Relaxed surfaces of Sr2Pd4In3 (Cmce)

Miller indices refer to the conventional cell with roughly a = 6.2 Å, b = 16.7 Å, c = 7.8 Å. A slab's termination, or an adsorbate's site, needn't be the most stable one. Unless it was free, the lattice is the bulk crystal's, which may come from another functional.

A (021) slab (24 In, 32 Pd and 16 Sr atoms), relaxed in r2SCAN:
72
Lattice="6.1406 0 0 0 22.6886 0 0 0 26.7051" pbc="T T F"
In 3.07 20.019 7.872
Sr 0 18.475 8.26
Sr 3.07 7.301 8.562
Sr 0 12.135 8.643
Sr 3.07 0.853 8.651
Pd 0 2.14 8.95
Pd 3.07 13.373 8.858
In 1.532 4.293 9.23
In 4.608 4.293 9.23
In 1.537 15.533 9.169
In 4.603 15.533 9.169
Pd 3.07 17.829 9.479
Pd 0 6.587 9.623
Pd 1.452 20.543 9.926
Pd 4.688 20.543 9.926
Pd 1.364 9.183 9.979
Pd 4.777 9.183 9.979
In 3.07 11.227 10.462
In 0 0.011 10.606
Pd 1.662 2.123 11.15
Pd 4.478 2.123 11.15
Pd 1.478 13.418 11.124
Pd 4.663 13.418 11.124
Pd 0 16.1 11.43
Pd 3.07 4.809 11.498
In 1.529 18.489 11.664
In 4.612 18.489 11.664
In 1.529 7.178 11.803
In 4.612 7.178 11.803
Sr 0 10.637 12.174
Sr 3.07 21.819 12.191
Sr 0 4.261 12.634
Pd 3.07 9.348 12.554
Sr 3.07 15.634 12.619
Pd 0 20.602 12.69
In 0 13.968 13.311
In 3.07 2.577 13.394
Pd 3.07 18.632 14.015
Sr 0 0.911 14.086
Sr 3.07 12.284 14.071
Pd 0 7.198 14.151
Sr 3.07 5.909 14.531
Sr 0 17.416 14.514
In 1.542 9.367 14.902
In 4.599 9.367 14.902
In 1.542 20.746 15.041
In 4.599 20.746 15.041
Pd 0 11.737 15.207
Pd 3.07 0.445 15.275
Pd 1.592 3.128 15.581
Pd 4.548 3.128 15.581
Pd 1.408 14.423 15.555
Pd 4.733 14.423 15.555
In 3.07 16.535 16.099
In 0 5.319 16.243
Pd 1.706 7.362 16.726
Pd 4.434 7.362 16.726
Pd 1.618 18.691 16.779
Pd 4.523 18.691 16.779
Pd 3.07 9.959 17.082
Pd 0 21.405 17.226
In 1.533 1.013 17.536
In 4.607 1.013 17.536
In 1.538 12.253 17.475
In 4.603 12.253 17.475
Pd 0 3.172 17.847
Pd 3.07 14.405 17.755
Sr 3.07 4.41 18.062
Sr 0 9.245 18.143
Sr 0 15.693 18.055
Sr 3.07 20.759 18.445
In 0 19.215 18.833

A (021) slab with H added as an adsorbate (1 H, 24 In, 32 Pd and 16 Sr atoms), relaxed in r2SCAN with the first 53 atoms held:
73
Lattice="6.1406 0 0 0 22.6886 0 0 0 26.7051" pbc="T T F"
In 3.07 20.019 6.622
Sr 0 18.475 7.01
Sr 3.07 7.301 7.312
Sr 3.07 0.853 7.401
Sr 0 12.135 7.393
Pd 3.07 13.373 7.608
Pd 0 2.14 7.7
In 1.537 15.533 7.919
In 4.603 15.533 7.919
In 1.532 4.293 7.98
In 4.608 4.293 7.98
Pd 3.07 17.829 8.229
Pd 0 6.587 8.373
Pd 1.364 9.183 8.729
Pd 4.777 9.183 8.729
Pd 1.452 20.543 8.676
Pd 4.688 20.543 8.676
In 3.07 11.227 9.212
In 0 0.011 9.356
Pd 1.662 2.123 9.9
Pd 4.478 2.123 9.9
Pd 1.478 13.418 9.874
Pd 4.663 13.418 9.874
Pd 3.07 4.809 10.248
Pd 0 16.1 10.18
In 1.529 18.489 10.414
In 4.612 18.489 10.414
In 1.529 7.178 10.553
In 4.612 7.178 10.553
Sr 0 10.637 10.924
Sr 3.07 21.819 10.941
Pd 3.07 9.348 11.304
Sr 0 4.261 11.384
Sr 3.07 15.634 11.369
Pd 0 20.602 11.44
In 3.07 2.577 12.144
In 0 13.968 12.061
Sr 0 0.911 12.836
Sr 3.07 12.284 12.821
Pd 3.07 18.632 12.765
Pd 0 7.198 12.901
Sr 3.07 5.909 13.281
Sr 0 17.416 13.264
In 1.542 9.367 13.652
In 4.599 9.367 13.652
In 1.542 20.746 13.791
In 4.599 20.746 13.791
Pd 3.07 0.445 14.025
Pd 0 11.737 13.957
Pd 1.592 3.128 14.331
Pd 4.548 3.128 14.331
Pd 1.408 14.423 14.305
Pd 4.733 14.423 14.305
In 3.07 16.555 14.826
In 0 5.271 14.96
Pd 1.664 7.343 15.5
Pd 4.477 7.343 15.5
Pd 1.607 18.695 15.54
Pd 4.534 18.695 15.54
Pd 3.07 10.066 15.794
Pd 0 21.404 15.975
In 1.536 12.324 16.242
In 4.605 12.324 16.241
In 1.536 1.006 16.288
In 4.605 1.006 16.288
H 3.071 7.075 16.547
Pd 3.07 14.474 16.524
Pd 0 3.154 16.605
Sr 3.071 4.349 16.824
Sr 0 9.346 16.843
Sr 0 15.722 16.811
Sr 3.07 20.752 17.203
In 0 19.23 17.606

A (021) slab with H added as an adsorbate (1 H, 24 In, 32 Pd and 16 Sr atoms), relaxed in r2SCAN with the first 53 atoms held:
73
Lattice="6.1406 0 0 0 22.6886 0 0 0 26.7051" pbc="T T F"
In 3.07 20.019 6.622
Sr 0 18.475 7.01
Sr 3.07 7.301 7.312
Sr 3.07 0.853 7.401
Sr 0 12.135 7.393
Pd 3.07 13.373 7.608
Pd 0 2.14 7.7
In 1.537 15.533 7.919
In 4.603 15.533 7.919
In 1.532 4.293 7.98
In 4.608 4.293 7.98
Pd 3.07 17.829 8.229
Pd 0 6.587 8.373
Pd 1.364 9.183 8.729
Pd 4.777 9.183 8.729
Pd 1.452 20.543 8.676
Pd 4.688 20.543 8.676
In 3.07 11.227 9.212
In 0 0.011 9.356
Pd 1.662 2.123 9.9
Pd 4.478 2.123 9.9
Pd 1.478 13.418 9.874
Pd 4.663 13.418 9.874
Pd 3.07 4.809 10.248
Pd 0 16.1 10.18
In 1.529 18.489 10.414
In 4.612 18.489 10.414
In 1.529 7.178 10.553
In 4.612 7.178 10.553
Sr 0 10.637 10.924
Sr 3.07 21.819 10.941
Pd 3.07 9.348 11.304
Sr 0 4.261 11.384
Sr 3.07 15.634 11.369
Pd 0 20.602 11.44
In 3.07 2.577 12.144
In 0 13.968 12.061
Sr 0 0.911 12.836
Sr 3.07 12.284 12.821
Pd 3.07 18.632 12.765
Pd 0 7.198 12.901
Sr 3.07 5.909 13.281
Sr 0 17.416 13.264
In 1.542 9.367 13.652
In 4.599 9.367 13.652
In 1.542 20.746 13.791
In 4.599 20.746 13.791
Pd 3.07 0.445 14.025
Pd 0 11.737 13.957
Pd 1.592 3.128 14.331
Pd 4.548 3.128 14.331
Pd 1.408 14.423 14.305
Pd 4.733 14.423 14.305
In 3.072 16.542 14.842
In 6.123 5.318 14.99
Pd 1.704 7.368 15.458
Pd 4.424 7.366 15.469
Pd 1.619 18.696 15.536
Pd 4.529 18.691 15.539
Pd 3.067 9.97 15.829
Pd 6.112 21.448 15.968
In 1.502 1.03 16.242
In 1.536 12.262 16.23
In 4.601 12.262 16.23
In 4.592 1.094 16.258
Pd 3.068 14.415 16.506
Pd 0.031 3.25 16.691
Sr 0 15.713 16.806
Sr 3.051 4.367 16.897
Sr 6.135 9.237 16.893
Sr 3.078 20.804 17.17
In 0.006 19.262 17.58
H 0.813 3.758 18.061

A (021) slab with S added as an adsorbate (24 In, 32 Pd, 1 S and 16 Sr atoms), relaxed in r2SCAN with the first 53 atoms held:
73
Lattice="6.1406 0 0 0 22.6886 0 0 0 26.7051" pbc="T T F"
In 3.07 20.019 6.622
Sr 0 18.475 7.01
Sr 3.07 7.301 7.312
Sr 3.07 0.853 7.401
Sr 0 12.135 7.393
Pd 3.07 13.373 7.608
Pd 0 2.14 7.7
In 1.537 15.533 7.919
In 4.603 15.533 7.919
In 1.532 4.293 7.98
In 4.608 4.293 7.98
Pd 3.07 17.829 8.229
Pd 0 6.587 8.373
Pd 1.364 9.183 8.729
Pd 4.777 9.183 8.729
Pd 1.452 20.543 8.676
Pd 4.688 20.543 8.676
In 3.07 11.227 9.212
In 0 0.011 9.356
Pd 1.662 2.123 9.9
Pd 4.478 2.123 9.9
Pd 1.478 13.418 9.874
Pd 4.663 13.418 9.874
Pd 3.07 4.809 10.248
Pd 0 16.1 10.18
In 1.529 18.489 10.414
In 4.612 18.489 10.414
In 1.529 7.178 10.553
In 4.612 7.178 10.553
Sr 0 10.637 10.924
Sr 3.07 21.819 10.941
Pd 3.07 9.348 11.304
Sr 0 4.261 11.384
Sr 3.07 15.634 11.369
Pd 0 20.602 11.44
In 3.07 2.577 12.144
In 0 13.968 12.061
Sr 0 0.911 12.836
Sr 3.07 12.284 12.821
Pd 3.07 18.632 12.765
Pd 0 7.198 12.901
Sr 3.07 5.909 13.281
Sr 0 17.416 13.264
In 1.542 9.367 13.652
In 4.599 9.367 13.652
In 1.542 20.746 13.791
In 4.599 20.746 13.791
Pd 3.07 0.445 14.025
Pd 0 11.737 13.957
Pd 1.592 3.128 14.331
Pd 4.548 3.128 14.331
Pd 1.408 14.423 14.305
Pd 4.733 14.423 14.305
In 0 5.226 14.89
In 3.07 16.533 14.857
Pd 1.534 7.348 15.439
Pd 4.606 7.349 15.44
Pd 1.619 18.691 15.532
Pd 4.522 18.691 15.532
Pd 3.071 9.923 15.902
Pd 0 21.446 15.967
In 1.537 12.213 16.226
In 4.604 12.214 16.226
In 1.545 1.057 16.297
In 4.596 1.057 16.297
Pd 3.07 14.375 16.492
Pd 0 3.194 16.617
Sr 0 15.671 16.798
Sr 3.07 4.579 16.887
Sr 0.001 9.193 17.129
Sr 3.07 20.785 17.176
S 3.07 7.768 17.265
In 0 19.243 17.574

A (021) slab with S added as an adsorbate (24 In, 32 Pd, 1 S and 16 Sr atoms), relaxed in r2SCAN with the first 53 atoms held:
73
Lattice="6.1406 0 0 0 22.6886 0 0 0 26.7051" pbc="T T F"
In 3.07 20.019 6.622
Sr 0 18.475 7.01
Sr 3.07 7.301 7.312
Sr 3.07 0.853 7.401
Sr 0 12.135 7.393
Pd 3.07 13.373 7.608
Pd 0 2.14 7.7
In 1.537 15.533 7.919
In 4.603 15.533 7.919
In 1.532 4.293 7.98
In 4.608 4.293 7.98
Pd 3.07 17.829 8.229
Pd 0 6.587 8.373
Pd 1.364 9.183 8.729
Pd 4.777 9.183 8.729
Pd 1.452 20.543 8.676
Pd 4.688 20.543 8.676
In 3.07 11.227 9.212
In 0 0.011 9.356
Pd 1.662 2.123 9.9
Pd 4.478 2.123 9.9
Pd 1.478 13.418 9.874
Pd 4.663 13.418 9.874
Pd 3.07 4.809 10.248
Pd 0 16.1 10.18
In 1.529 18.489 10.414
In 4.612 18.489 10.414
In 1.529 7.178 10.553
In 4.612 7.178 10.553
Sr 0 10.637 10.924
Sr 3.07 21.819 10.941
Pd 3.07 9.348 11.304
Sr 0 4.261 11.384
Sr 3.07 15.634 11.369
Pd 0 20.602 11.44
In 3.07 2.577 12.144
In 0 13.968 12.061
Sr 0 0.911 12.836
Sr 3.07 12.284 12.821
Pd 3.07 18.632 12.765
Pd 0 7.198 12.901
Sr 3.07 5.909 13.281
Sr 0 17.416 13.264
In 1.542 9.367 13.652
In 4.599 9.367 13.652
In 1.542 20.746 13.791
In 4.599 20.746 13.791
Pd 3.07 0.445 14.025
Pd 0 11.737 13.957
Pd 1.592 3.128 14.331
Pd 4.548 3.128 14.331
Pd 1.408 14.423 14.305
Pd 4.733 14.423 14.305
In 6.104 5.272 14.808
In 3.071 16.507 14.907
Pd 4.421 7.365 15.382
Pd 1.634 7.326 15.465
Pd 1.636 18.691 15.524
Pd 4.513 18.688 15.525
Pd 3.07 9.854 15.873
Pd 0.008 21.528 15.944
In 1.519 12.106 16.248
In 1.537 1.173 16.289
In 4.663 1.196 16.294
In 4.614 12.107 16.257
Pd 3.066 14.262 16.465
Pd 0.053 3.4 16.741
Sr 6.14 15.656 16.792
Sr 3.184 4.693 17.003
Sr 3.083 20.892 17.091
Sr 6.13 8.884 17.17
S 0.486 5.786 17.539
In 0.007 19.31 17.528
